Relaxed structures from a DFT study of the reaction SiH3* → SiH2* + H* (decomposition of an adsorbed fragment; the group's H moves to a surface Si atom that is three or more bonds from its site, and its Si atom bonds to a surface Si atom that is bonded to its site) at the two atoms of one dimer (Si-SiH3 and Si-H) on otherwise clean Si(001)-2×1, with one Ge atom just under the site

They can include metastable forms and reference structures, such as a clean host or a free molecule. Learned potentials proposed many of the starting structures, and made any amorphous part.

A slab (GeH36Si112), relaxed in r2SCAN+rVV10 with the first 64 atoms held:
149
Lattice="15.3748 0 0 0 15.3748 0 0 0 25" pbc="T T F"
H 1.922 0.789 6
H 5.766 0.789 6
H 9.609 0.789 6
H 13.453 0.789 6
H 1.922 3.055 6
H 5.766 3.055 6
H 9.609 3.055 6
H 13.453 3.055 6
H 1.922 4.633 6
H 5.766 4.633 6
H 9.609 4.633 6
H 13.453 4.633 6
H 1.922 6.899 6
H 5.766 6.899 6
H 9.609 6.899 6
H 13.453 6.899 6
H 1.922 8.476 6
H 5.766 8.476 6
H 9.609 8.476 6
H 13.453 8.476 6
H 1.922 10.742 6
H 5.766 10.742 6
H 9.609 10.742 6
H 13.453 10.742 6
H 1.922 12.32 6
H 5.766 12.32 6
H 9.609 12.32 6
H 13.453 12.32 6
H 1.922 14.586 6
H 5.766 14.586 6
H 9.609 14.586 6
H 13.453 14.586 6
Si 1.922 1.922 6.968
Si 5.766 1.922 6.968
Si 9.609 1.922 6.968
Si 13.453 1.922 6.968
Si 1.922 5.766 6.968
Si 5.766 5.766 6.968
Si 9.609 5.766 6.968
Si 13.453 5.766 6.968
Si 1.922 9.609 6.968
Si 5.766 9.609 6.968
Si 9.609 9.609 6.968
Si 13.453 9.609 6.968
Si 1.922 13.453 6.968
Si 5.766 13.453 6.968
Si 9.609 13.453 6.968
Si 13.453 13.453 6.968
Si 0 1.922 8.327
Si 3.844 1.922 8.327
Si 7.687 1.922 8.327
Si 11.531 1.922 8.327
Si 0 5.766 8.327
Si 3.844 5.766 8.327
Si 7.687 5.766 8.327
Si 11.531 5.766 8.327
Si 0 9.609 8.327
Si 3.844 9.609 8.327
Si 7.687 9.609 8.327
Si 11.531 9.609 8.327
Si 0 13.453 8.327
Si 3.844 13.453 8.327
Si 7.687 13.453 8.327
Si 11.531 13.453 8.327
Si 3.91 0 9.682
Si 7.675 0 9.687
Si 11.597 0 9.682
Si 15.359 -0.001 9.687
Si 3.862 3.842 9.685
Si 7.631 3.845 9.69
Si 11.546 3.841 9.686
Si 15.313 3.842 9.68
Si 3.903 7.689 9.68
Si 7.659 7.687 9.68
Si 11.589 7.688 9.677
Si 15.356 7.688 9.685
Si 3.866 11.531 9.687
Si 7.632 11.53 9.688
Si 11.548 11.533 9.684
Si 15.315 11.533 9.68
Si 1.956 0 10.94
Si 9.645 0.002 10.943
Si 1.891 3.842 10.939
Si 1.95 7.687 10.94
Si 9.63 7.687 10.926
Si 1.894 11.53 10.939
Si 9.586 3.846 10.959
Si 9.588 11.527 10.955
Si 5.796 0.003 11.142
Si 13.481 -0.001 11.143
Si 5.737 3.844 11.143
Si 13.426 3.836 11.135
Si 5.783 7.692 11.14
Si 13.474 7.687 11.136
Si 5.742 11.528 11.147
Si 13.428 11.539 11.133
Si 1.925 1.921 12.267
Si 9.616 1.918 12.282
Si 1.911 5.764 12.265
Si 9.589 5.78 12.257
Si 1.923 9.609 12.268
Si 9.581 9.596 12.258
Si 1.923 13.452 12.266
Si 9.614 13.456 12.275
Si 5.735 5.769 12.54
Si 13.457 5.76 12.537
Si 13.462 9.617 12.531
Si 5.765 13.456 12.549
Si 5.768 1.922 12.555
Si 13.453 1.919 12.553
Si 5.774 9.608 12.558
Si 13.45 13.453 12.555
Si 3.738 1.818 13.806
Si 11.434 1.796 13.821
Si 0.108 2.027 13.802
Si 7.795 2.016 13.815
Si 0.099 5.652 13.801
Ge 7.784 5.726 13.822
Si 11.417 5.799 13.763
Si 3.721 5.875 13.801
Si 3.739 9.502 13.803
Si 11.423 9.574 13.756
Si 0.104 9.72 13.799
Si 7.814 9.666 13.794
Si 0.108 13.345 13.802
Si 7.791 13.358 13.804
Si 3.737 13.562 13.804
Si 11.425 13.57 13.82
Si 0.995 -0.001 14.535
Si 2.847 3.845 14.54
Si 10.503 3.797 14.545
Si 0.979 7.686 14.528
Si 2.853 11.531 14.535
Si 10.494 11.566 14.539
Si 8.687 15.372 14.548
Si 8.352 7.729 15.028
Si 10.751 7.692 15.012
Si 8.281 11.52 15.222
Si 3.218 0.002 15.265
Si 0.622 3.84 15.263
Si 8.3 3.827 15.268
Si 3.197 7.689 15.258
Si 0.628 11.532 15.26
Si 10.912 15.371 15.29
H 11.344 7.695 16.381
Si 7.524 7.78 17.215
H 6.059 8.025 17.154
H 7.775 6.48 17.888
H 8.17 8.866 17.994

A slab (GeH36Si112), relaxed in r2SCAN+rVV10 with the first 64 atoms held:
149
Lattice="15.3748 0 0 0 15.3748 0 0 0 25" pbc="T T F"
H 1.922 0.789 6
H 5.766 0.789 6
H 9.609 0.789 6
H 13.453 0.789 6
H 1.922 3.055 6
H 5.766 3.055 6
H 9.609 3.055 6
H 13.453 3.055 6
H 1.922 4.633 6
H 5.766 4.633 6
H 9.609 4.633 6
H 13.453 4.633 6
H 1.922 6.899 6
H 5.766 6.899 6
H 9.609 6.899 6
H 13.453 6.899 6
H 1.922 8.476 6
H 5.766 8.476 6
H 9.609 8.476 6
H 13.453 8.476 6
H 1.922 10.742 6
H 5.766 10.742 6
H 9.609 10.742 6
H 13.453 10.742 6
H 1.922 12.32 6
H 5.766 12.32 6
H 9.609 12.32 6
H 13.453 12.32 6
H 1.922 14.586 6
H 5.766 14.586 6
H 9.609 14.586 6
H 13.453 14.586 6
Si 1.922 1.922 6.968
Si 5.766 1.922 6.968
Si 9.609 1.922 6.968
Si 13.453 1.922 6.968
Si 1.922 5.766 6.968
Si 5.766 5.766 6.968
Si 9.609 5.766 6.968
Si 13.453 5.766 6.968
Si 1.922 9.609 6.968
Si 5.766 9.609 6.968
Si 9.609 9.609 6.968
Si 13.453 9.609 6.968
Si 1.922 13.453 6.968
Si 5.766 13.453 6.968
Si 9.609 13.453 6.968
Si 13.453 13.453 6.968
Si 0 1.922 8.327
Si 3.844 1.922 8.327
Si 7.687 1.922 8.327
Si 11.531 1.922 8.327
Si 0 5.766 8.327
Si 3.844 5.766 8.327
Si 7.687 5.766 8.327
Si 11.531 5.766 8.327
Si 0 9.609 8.327
Si 3.844 9.609 8.327
Si 7.687 9.609 8.327
Si 11.531 9.609 8.327
Si 0 13.453 8.327
Si 3.844 13.453 8.327
Si 7.687 13.453 8.327
Si 11.531 13.453 8.327
Si 3.909 0 9.683
Si 7.674 0 9.687
Si 11.597 0 9.681
Si 15.36 0 9.686
Si 3.862 3.842 9.685
Si 7.63 3.845 9.69
Si 11.545 3.842 9.685
Si 15.313 3.842 9.679
Si 3.903 7.689 9.68
Si 7.659 7.687 9.68
Si 11.589 7.688 9.678
Si 15.356 7.688 9.685
Si 3.866 11.531 9.687
Si 7.631 11.53 9.689
Si 11.547 11.533 9.684
Si 15.316 11.533 9.679
Si 1.955 -0.001 10.942
Si 9.645 0.002 10.941
Si 1.891 3.842 10.939
Si 1.95 7.689 10.941
Si 9.63 7.688 10.927
Si 1.894 11.531 10.939
Si 9.586 3.847 10.959
Si 9.587 11.528 10.955
Si 5.795 0.002 11.145
Si 13.482 -0.002 11.142
Si 5.736 3.842 11.145
Si 13.425 3.837 11.133
Si 5.782 7.692 11.141
Si 13.474 7.687 11.135
Si 5.742 11.529 11.148
Si 13.428 11.539 11.13
Si 1.921 1.922 12.269
Si 9.615 1.918 12.281
Si 1.91 5.764 12.264
Si 9.589 5.779 12.257
Si 1.923 9.611 12.268
Si 9.58 9.597 12.26
Si 1.921 13.451 12.268
Si 9.613 13.458 12.274
Si 13.452 1.92 12.549
Si 5.734 5.768 12.542
Si 13.457 5.759 12.535
Si 13.464 9.617 12.53
Si 5.766 1.921 12.559
Si 5.773 9.609 12.56
Si 5.763 13.456 12.553
Si 13.451 13.451 12.552
Si 3.734 1.816 13.809
Si 11.435 1.795 13.817
Si 0.103 2.028 13.801
Si 7.797 2.012 13.816
Si 0.098 5.653 13.8
Ge 7.784 5.724 13.823
Si 11.419 5.798 13.762
Si 3.719 5.874 13.801
Si 3.738 9.503 13.804
Si 11.426 9.575 13.756
Si 0.105 9.722 13.799
Si 7.813 9.666 13.797
Si 0.104 13.341 13.802
Si 7.792 13.36 13.805
Si 3.733 13.56 13.808
Si 11.427 13.57 13.815
Si 2.842 3.844 14.538
Si 10.503 3.796 14.543
Si 0.977 7.687 14.529
Si 2.847 11.53 14.539
Si 10.497 11.566 14.538
Si 0.979 15.372 14.537
Si 8.699 15.371 14.547
Si 8.353 7.727 15.028
Si 10.752 7.692 15.009
Si 8.284 11.521 15.222
Si 3.201 0 15.261
Si 0.617 3.842 15.263
Si 8.301 3.825 15.268
Si 3.196 7.689 15.257
Si 0.621 11.53 15.268
Si 10.925 15.37 15.29
H 11.343 7.694 16.378
Si 7.578 7.766 17.234
H 6.103 7.953 17.231
H 7.906 6.482 17.906
H 8.212 8.881 17.981

A slab (GeH36Si112), relaxed in r2SCAN+rVV10 with the first 64 atoms held:
149
Lattice="15.3748 0 0 0 15.3748 0 0 0 25" pbc="T T F"
H 1.922 0.789 6
H 5.766 0.789 6
H 9.609 0.789 6
H 13.453 0.789 6
H 1.922 3.055 6
H 5.766 3.055 6
H 9.609 3.055 6
H 13.453 3.055 6
H 1.922 4.633 6
H 5.766 4.633 6
H 9.609 4.633 6
H 13.453 4.633 6
H 1.922 6.899 6
H 5.766 6.899 6
H 9.609 6.899 6
H 13.453 6.899 6
H 1.922 8.476 6
H 5.766 8.476 6
H 9.609 8.476 6
H 13.453 8.476 6
H 1.922 10.742 6
H 5.766 10.742 6
H 9.609 10.742 6
H 13.453 10.742 6
H 1.922 12.32 6
H 5.766 12.32 6
H 9.609 12.32 6
H 13.453 12.32 6
H 1.922 14.586 6
H 5.766 14.586 6
H 9.609 14.586 6
H 13.453 14.586 6
Si 1.922 1.922 6.968
Si 5.766 1.922 6.968
Si 9.609 1.922 6.968
Si 13.453 1.922 6.968
Si 1.922 5.766 6.968
Si 5.766 5.766 6.968
Si 9.609 5.766 6.968
Si 13.453 5.766 6.968
Si 1.922 9.609 6.968
Si 5.766 9.609 6.968
Si 9.609 9.609 6.968
Si 13.453 9.609 6.968
Si 1.922 13.453 6.968
Si 5.766 13.453 6.968
Si 9.609 13.453 6.968
Si 13.453 13.453 6.968
Si 0 1.922 8.327
Si 3.844 1.922 8.327
Si 7.687 1.922 8.327
Si 11.531 1.922 8.327
Si 0 5.766 8.327
Si 3.844 5.766 8.327
Si 7.687 5.766 8.327
Si 11.531 5.766 8.327
Si 0 9.609 8.327
Si 3.844 9.609 8.327
Si 7.687 9.609 8.327
Si 11.531 9.609 8.327
Si 0 13.453 8.327
Si 3.844 13.453 8.327
Si 7.687 13.453 8.327
Si 11.531 13.453 8.327
Si 3.91 0 9.682
Si 7.675 0 9.687
Si 11.597 0 9.682
Si 15.359 0 9.687
Si 3.861 3.842 9.684
Si 7.63 3.845 9.69
Si 11.545 3.841 9.686
Si 15.312 3.842 9.68
Si 3.903 7.689 9.68
Si 7.659 7.687 9.68
Si 11.589 7.688 9.678
Si 15.356 7.688 9.685
Si 3.865 11.531 9.686
Si 7.631 11.53 9.688
Si 11.548 11.533 9.685
Si 15.315 11.533 9.679
Si 1.956 0 10.94
Si 9.646 0.002 10.943
Si 1.89 3.842 10.938
Si 1.95 7.688 10.941
Si 9.63 7.687 10.926
Si 1.894 11.531 10.939
Si 9.586 3.847 10.959
Si 9.587 11.528 10.954
Si 5.796 0.002 11.143
Si 13.481 -0.002 11.144
Si 5.736 3.844 11.143
Si 13.425 3.836 11.135
Si 5.783 7.692 11.14
Si 13.474 7.687 11.136
Si 5.742 11.528 11.146
Si 13.428 11.539 11.133
Si 1.923 1.921 12.267
Si 9.615 1.918 12.282
Si 1.909 5.764 12.264
Si 9.587 5.78 12.257
Si 1.923 9.61 12.269
Si 9.58 9.597 12.257
Si 1.923 13.452 12.267
Si 9.612 13.457 12.275
Si 5.734 5.768 12.541
Si 13.457 5.759 12.537
Si 13.463 9.617 12.532
Si 5.764 13.455 12.55
Si 5.767 1.922 12.555
Si 13.452 1.919 12.554
Si 5.773 9.608 12.559
Si 13.451 13.452 12.556
Si 3.737 1.816 13.806
Si 11.433 1.794 13.821
Si 0.107 2.027 13.803
Si 7.794 2.015 13.815
Si 0.099 5.651 13.802
Ge 7.783 5.724 13.823
Si 11.417 5.798 13.762
Si 3.72 5.875 13.8
Si 3.739 9.502 13.804
Si 11.423 9.574 13.756
Si 0.105 9.722 13.8
Si 7.814 9.667 13.795
Si 0.108 13.344 13.803
Si 7.79 13.356 13.805
Si 3.737 13.561 13.804
Si 11.425 13.57 13.819
Si 0.993 -0.001 14.537
Si 2.845 3.844 14.538
Si 10.5 3.796 14.542
Si 0.979 7.686 14.529
Si 2.852 11.53 14.537
Si 10.492 11.565 14.538
Si 8.685 15.37 14.548
Si 8.351 7.728 15.028
Si 10.75 7.692 15.01
Si 8.28 11.519 15.226
Si 3.216 0 15.264
Si 0.621 3.84 15.266
Si 8.298 3.826 15.27
Si 3.197 7.689 15.258
Si 0.628 11.532 15.266
Si 10.909 15.37 15.289
H 11.342 7.695 16.379
Si 7.555 7.784 17.227
H 6.092 8.049 17.202
H 7.804 6.479 17.89
H 8.235 8.857 17.994

A slab (GeH36Si112), relaxed in r2SCAN+rVV10 with the first 64 atoms held:
149
Lattice="15.3748 0 0 0 15.3748 0 0 0 25" pbc="T T F"
H 1.922 0.789 6
H 5.766 0.789 6
H 9.609 0.789 6
H 13.453 0.789 6
H 1.922 3.055 6
H 5.766 3.055 6
H 9.609 3.055 6
H 13.453 3.055 6
H 1.922 4.633 6
H 5.766 4.633 6
H 9.609 4.633 6
H 13.453 4.633 6
H 1.922 6.899 6
H 5.766 6.899 6
H 9.609 6.899 6
H 13.453 6.899 6
H 1.922 8.476 6
H 5.766 8.476 6
H 9.609 8.476 6
H 13.453 8.476 6
H 1.922 10.742 6
H 5.766 10.742 6
H 9.609 10.742 6
H 13.453 10.742 6
H 1.922 12.32 6
H 5.766 12.32 6
H 9.609 12.32 6
H 13.453 12.32 6
H 1.922 14.586 6
H 5.766 14.586 6
H 9.609 14.586 6
H 13.453 14.586 6
Si 1.922 1.922 6.968
Si 5.766 1.922 6.968
Si 9.609 1.922 6.968
Si 13.453 1.922 6.968
Si 1.922 5.766 6.968
Si 5.766 5.766 6.968
Si 9.609 5.766 6.968
Si 13.453 5.766 6.968
Si 1.922 9.609 6.968
Si 5.766 9.609 6.968
Si 9.609 9.609 6.968
Si 13.453 9.609 6.968
Si 1.922 13.453 6.968
Si 5.766 13.453 6.968
Si 9.609 13.453 6.968
Si 13.453 13.453 6.968
Si 0 1.922 8.327
Si 3.844 1.922 8.327
Si 7.687 1.922 8.327
Si 11.531 1.922 8.327
Si 0 5.766 8.327
Si 3.844 5.766 8.327
Si 7.687 5.766 8.327
Si 11.531 5.766 8.327
Si 0 9.609 8.327
Si 3.844 9.609 8.327
Si 7.687 9.609 8.327
Si 11.531 9.609 8.327
Si 0 13.453 8.327
Si 3.844 13.453 8.327
Si 7.687 13.453 8.327
Si 11.531 13.453 8.327
Si 15.336 -0.001 9.698
Si 3.875 3.848 9.702
Si 7.654 3.845 9.694
Si 11.538 3.849 9.691
Si 15.316 3.847 9.684
Si 3.885 7.682 9.661
Si 7.662 7.684 9.664
Si 11.587 7.673 9.669
Si 15.33 7.685 9.683
Si 3.877 11.535 9.69
Si 7.665 11.54 9.685
Si 11.582 11.546 9.656
Si 15.337 11.531 9.68
Si 3.904 15.371 9.689
Si 7.657 15.371 9.688
Si 11.544 15.366 9.711
Si 1.944 -0.001 10.941
Si 1.932 7.689 10.92
Si 9.626 7.661 10.907
Si 9.646 11.576 10.921
Si 1.894 3.842 10.958
Si 9.592 3.867 10.996
Si 1.909 11.532 10.96
Si 9.58 15.339 11.003
Si 13.425 3.841 11.13
Si 5.767 7.678 11.088
Si 13.455 7.683 11.148
Si 13.451 11.544 11.111
Si 5.767 11.565 11.125
Si 5.772 3.829 11.154
Si 5.788 15.356 11.155
Si 13.444 15.368 11.159
Si 9.743 9.614 12.114
Si 1.919 1.918 12.283
Si 9.596 1.92 12.284
Si 1.895 5.792 12.266
Si 9.601 5.806 12.321
Si 1.938 9.582 12.273
Si 1.929 13.457 12.286
Si 5.808 9.609 12.443
Si 9.575 13.419 12.369
Si 13.426 1.927 12.549
Si 5.776 5.779 12.519
Si 13.385 5.752 12.549
Si 13.427 9.631 12.509
Si 5.784 1.904 12.566
Si 5.816 13.446 12.604
Si 13.427 13.436 12.557
Si 7.909 9.642 13.478
Si 3.757 5.794 13.743
Si 3.818 9.592 13.744
Si 11.418 9.69 13.748
Si 3.749 1.79 13.811
Si 7.8 1.788 13.835
Si 0.084 2.011 13.794
Si 11.404 2.003 13.809
Si 0.042 5.641 13.779
Si 11.373 5.733 13.842
Si 0.067 9.745 13.761
Si 0.092 13.347 13.794
Si 3.761 13.581 13.805
Ge 7.745 5.895 13.936
Si 11.429 13.303 13.857
Si 7.809 13.407 13.948
Si 2.836 3.801 14.523
Si 0.768 7.695 14.546
Si 2.867 11.569 14.533
Si 0.975 15.366 14.54
Si 8.695 3.808 14.604
Si 10.556 15.33 14.558
Si 3.116 7.701 14.958
Si 10.858 7.755 14.963
Si 8.462 7.968 15.024
Si 8.483 11.342 14.995
Si 0.617 3.837 15.229
Si 10.916 3.846 15.23
Si 10.9 11.449 15.244
Si 0.643 11.527 15.234
Si 8.341 15.334 15.253
Si 3.199 15.37 15.274
H 6.138 9.622 16.342
H 3.477 7.689 16.402
H 11.398 7.798 16.355
Si 7.626 9.67 16.499
H 7.926 9.652 17.961

A slab (GeH36Si112), relaxed in r2SCAN+rVV10 with the first 64 atoms held:
149
Lattice="15.3748 0 0 0 15.3748 0 0 0 25" pbc="T T F"
H 1.922 0.789 6
H 5.766 0.789 6
H 9.609 0.789 6
H 13.453 0.789 6
H 1.922 3.055 6
H 5.766 3.055 6
H 9.609 3.055 6
H 13.453 3.055 6
H 1.922 4.633 6
H 5.766 4.633 6
H 9.609 4.633 6
H 13.453 4.633 6
H 1.922 6.899 6
H 5.766 6.899 6
H 9.609 6.899 6
H 13.453 6.899 6
H 1.922 8.476 6
H 5.766 8.476 6
H 9.609 8.476 6
H 13.453 8.476 6
H 1.922 10.742 6
H 5.766 10.742 6
H 9.609 10.742 6
H 13.453 10.742 6
H 1.922 12.32 6
H 5.766 12.32 6
H 9.609 12.32 6
H 13.453 12.32 6
H 1.922 14.586 6
H 5.766 14.586 6
H 9.609 14.586 6
H 13.453 14.586 6
Si 1.922 1.922 6.968
Si 5.766 1.922 6.968
Si 9.609 1.922 6.968
Si 13.453 1.922 6.968
Si 1.922 5.766 6.968
Si 5.766 5.766 6.968
Si 9.609 5.766 6.968
Si 13.453 5.766 6.968
Si 1.922 9.609 6.968
Si 5.766 9.609 6.968
Si 9.609 9.609 6.968
Si 13.453 9.609 6.968
Si 1.922 13.453 6.968
Si 5.766 13.453 6.968
Si 9.609 13.453 6.968
Si 13.453 13.453 6.968
Si 0 1.922 8.327
Si 3.844 1.922 8.327
Si 7.687 1.922 8.327
Si 11.531 1.922 8.327
Si 0 5.766 8.327
Si 3.844 5.766 8.327
Si 7.687 5.766 8.327
Si 11.531 5.766 8.327
Si 0 9.609 8.327
Si 3.844 9.609 8.327
Si 7.687 9.609 8.327
Si 11.531 9.609 8.327
Si 0 13.453 8.327
Si 3.844 13.453 8.327
Si 7.687 13.453 8.327
Si 11.531 13.453 8.327
Si 15.341 0.001 9.693
Si 3.872 3.843 9.699
Si 7.652 3.844 9.7
Si 15.323 3.846 9.687
Si 11.548 3.851 9.697
Si 3.871 7.682 9.663
Si 7.652 7.685 9.667
Si 11.589 7.674 9.672
Si 15.337 7.684 9.682
Si 3.874 11.54 9.682
Si 7.657 11.538 9.684
Si 11.59 11.544 9.658
Si 15.348 11.533 9.677
Si 3.898 15.372 9.684
Si 7.65 15.37 9.69
Si 11.547 15.368 9.708
Si 1.943 0.001 10.942
Si 1.926 7.686 10.936
Si 9.621 7.652 10.903
Si 9.643 11.565 10.911
Si 1.902 3.845 10.96
Si 9.597 3.866 10.997
Si 1.919 11.528 10.958
Si 9.58 15.348 10.996
Si 13.449 0.005 11.149
Si 13.435 3.852 11.142
Si 5.753 7.676 11.091
Si 13.463 7.673 11.145
Si 13.462 11.535 11.111
Si 5.757 11.562 11.125
Si 5.766 3.834 11.158
Si 5.776 15.365 11.153
Si 9.716 9.608 12.117
Si 1.917 1.916 12.281
Si 9.591 1.919 12.295
Si 1.868 5.778 12.268
Si 9.599 5.804 12.328
Si 1.914 9.595 12.27
Si 9.55 13.411 12.342
Si 1.925 13.457 12.273
Si 5.758 9.607 12.449
Si 5.736 5.782 12.53
Si 13.498 9.621 12.508
Si 13.464 13.444 12.533
Si 5.761 1.908 12.571
Si 13.438 1.93 12.554
Si 13.424 5.758 12.575
Si 5.776 13.453 12.594
Si 7.87 9.624 13.473
Si 11.461 9.599 13.694
Si 3.731 1.794 13.824
Si 7.785 1.801 13.835
Si 0.089 2.02 13.806
Si 11.413 2.027 13.819
Si 0.088 5.7 13.8
Si 11.386 5.732 13.835
Si 3.712 5.805 13.753
Si 3.767 9.573 13.759
Si 0.124 9.678 13.786
Si 0.105 13.353 13.8
Si 11.442 13.4 13.795
Si 3.733 13.578 13.817
Ge 7.723 5.891 13.928
Si 7.779 13.447 13.922
Si 0.979 0.002 14.546
Si 2.808 3.805 14.532
Si 2.822 11.564 14.525
Si 10.509 0.01 14.566
Si 8.688 3.817 14.607
Si 0.67 7.691 14.897
Si 10.75 11.462 14.907
Si 3.05 7.694 14.999
Si 10.844 7.734 14.977
Si 8.451 7.96 15.02
Si 8.363 11.359 14.978
Si 0.597 3.854 15.223
Si 10.908 3.862 15.235
Si 0.609 11.519 15.222
Si 8.3 15.347 15.268
Si 3.201 15.371 15.29
H 3.612 7.684 16.379
H 11.389 7.81 16.364
H 6.149 9.618 16.406
Si 7.639 9.655 16.514
H 7.997 9.675 17.961

A slab (GeH36Si112), relaxed in r2SCAN+rVV10 with the first 64 atoms held:
149
Lattice="15.3748 0 0 0 15.3748 0 0 0 25" pbc="T T F"
H 1.922 0.789 6
H 5.766 0.789 6
H 9.609 0.789 6
H 13.453 0.789 6
H 1.922 3.055 6
H 5.766 3.055 6
H 9.609 3.055 6
H 13.453 3.055 6
H 1.922 4.633 6
H 5.766 4.633 6
H 9.609 4.633 6
H 13.453 4.633 6
H 1.922 6.899 6
H 5.766 6.899 6
H 9.609 6.899 6
H 13.453 6.899 6
H 1.922 8.476 6
H 5.766 8.476 6
H 9.609 8.476 6
H 13.453 8.476 6
H 1.922 10.742 6
H 5.766 10.742 6
H 9.609 10.742 6
H 13.453 10.742 6
H 1.922 12.32 6
H 5.766 12.32 6
H 9.609 12.32 6
H 13.453 12.32 6
H 1.922 14.586 6
H 5.766 14.586 6
H 9.609 14.586 6
H 13.453 14.586 6
Si 1.922 1.922 6.968
Si 5.766 1.922 6.968
Si 9.609 1.922 6.968
Si 13.453 1.922 6.968
Si 1.922 5.766 6.968
Si 5.766 5.766 6.968
Si 9.609 5.766 6.968
Si 13.453 5.766 6.968
Si 1.922 9.609 6.968
Si 5.766 9.609 6.968
Si 9.609 9.609 6.968
Si 13.453 9.609 6.968
Si 1.922 13.453 6.968
Si 5.766 13.453 6.968
Si 9.609 13.453 6.968
Si 13.453 13.453 6.968
Si 0 1.922 8.327
Si 3.844 1.922 8.327
Si 7.687 1.922 8.327
Si 11.531 1.922 8.327
Si 0 5.766 8.327
Si 3.844 5.766 8.327
Si 7.687 5.766 8.327
Si 11.531 5.766 8.327
Si 0 9.609 8.327
Si 3.844 9.609 8.327
Si 7.687 9.609 8.327
Si 11.531 9.609 8.327
Si 0 13.453 8.327
Si 3.844 13.453 8.327
Si 7.687 13.453 8.327
Si 11.531 13.453 8.327
Si 3.904 -0.001 9.684
Si 15.346 0.002 9.69
Si 3.875 3.844 9.699
Si 7.649 3.844 9.709
Si 15.313 3.845 9.681
Si 11.54 3.85 9.7
Si 3.886 7.681 9.662
Si 7.658 7.686 9.672
Si 11.593 7.675 9.674
Si 15.355 7.684 9.683
Si 3.871 11.539 9.676
Si 7.639 11.536 9.678
Si 11.583 11.543 9.656
Si 15.34 11.535 9.667
Si 7.666 15.366 9.699
Si 11.55 15.366 9.716
Si 1.946 0.006 10.94
Si 1.892 3.842 10.94
Si 9.632 7.622 10.913
Si 1.947 7.683 10.939
Si 1.909 11.532 10.938
Si 9.627 11.559 10.896
Si 9.596 3.85 11.009
Si 9.598 15.356 11.03
Si 13.459 0.022 11.148
Si 13.43 3.853 11.14
Si 5.76 7.666 11.098
Si 13.477 7.666 11.134
Si 13.458 11.541 11.103
Si 5.744 11.556 11.128
Si 5.784 0.007 11.152
Si 5.757 3.845 11.171
Si 9.681 9.6 12.099
Si 1.917 1.923 12.274
Si 9.582 1.922 12.347
Si 1.901 5.764 12.269
Si 9.589 5.783 12.341
Si 1.942 9.608 12.26
Si 1.922 13.454 12.259
Si 9.535 13.379 12.36
Si 5.727 9.598 12.454
Si 13.521 9.62 12.484
Si 13.495 13.453 12.518
Si 5.779 1.918 12.582
Si 13.437 1.941 12.564
Si 5.739 5.789 12.559
Si 13.42 5.764 12.57
Si 5.76 13.46 12.572
Si 7.84 9.605 13.472
Si 11.481 9.567 13.66
Si 3.734 1.818 13.806
Si 0.096 2.041 13.806
Si 11.428 2.086 13.85
Si 0.085 5.654 13.805
Si 11.388 5.727 13.827
Si 3.715 5.879 13.797
Si 3.756 9.5 13.799
Si 0.132 9.717 13.789
Si 0.122 13.344 13.803
Si 11.494 13.502 13.808
Si 3.727 13.571 13.802
Si 7.795 1.897 13.858
Ge 7.75 5.812 13.924
Si 7.74 13.473 13.915
Si 0.979 0.012 14.537
Si 2.848 3.847 14.541
Si 0.988 7.678 14.53
Si 2.864 11.532 14.527
Si 10.594 11.516 14.521
Si 10.482 0.082 14.57
Si 10.812 7.732 14.964
Si 8.42 7.921 14.995
Si 8.278 11.373 14.969
Si 8.45 3.819 15.087
Si 8.269 0.003 15.219
Si 10.866 3.897 15.249
Si 3.199 0.007 15.264
Si 0.623 3.848 15.267
Si 3.211 7.691 15.261
Si 0.638 11.525 15.261
H 11.371 7.845 16.344
H 7.835 3.798 16.447
H 6.207 9.635 16.501
Si 7.699 9.619 16.522
H 8.151 9.674 17.941
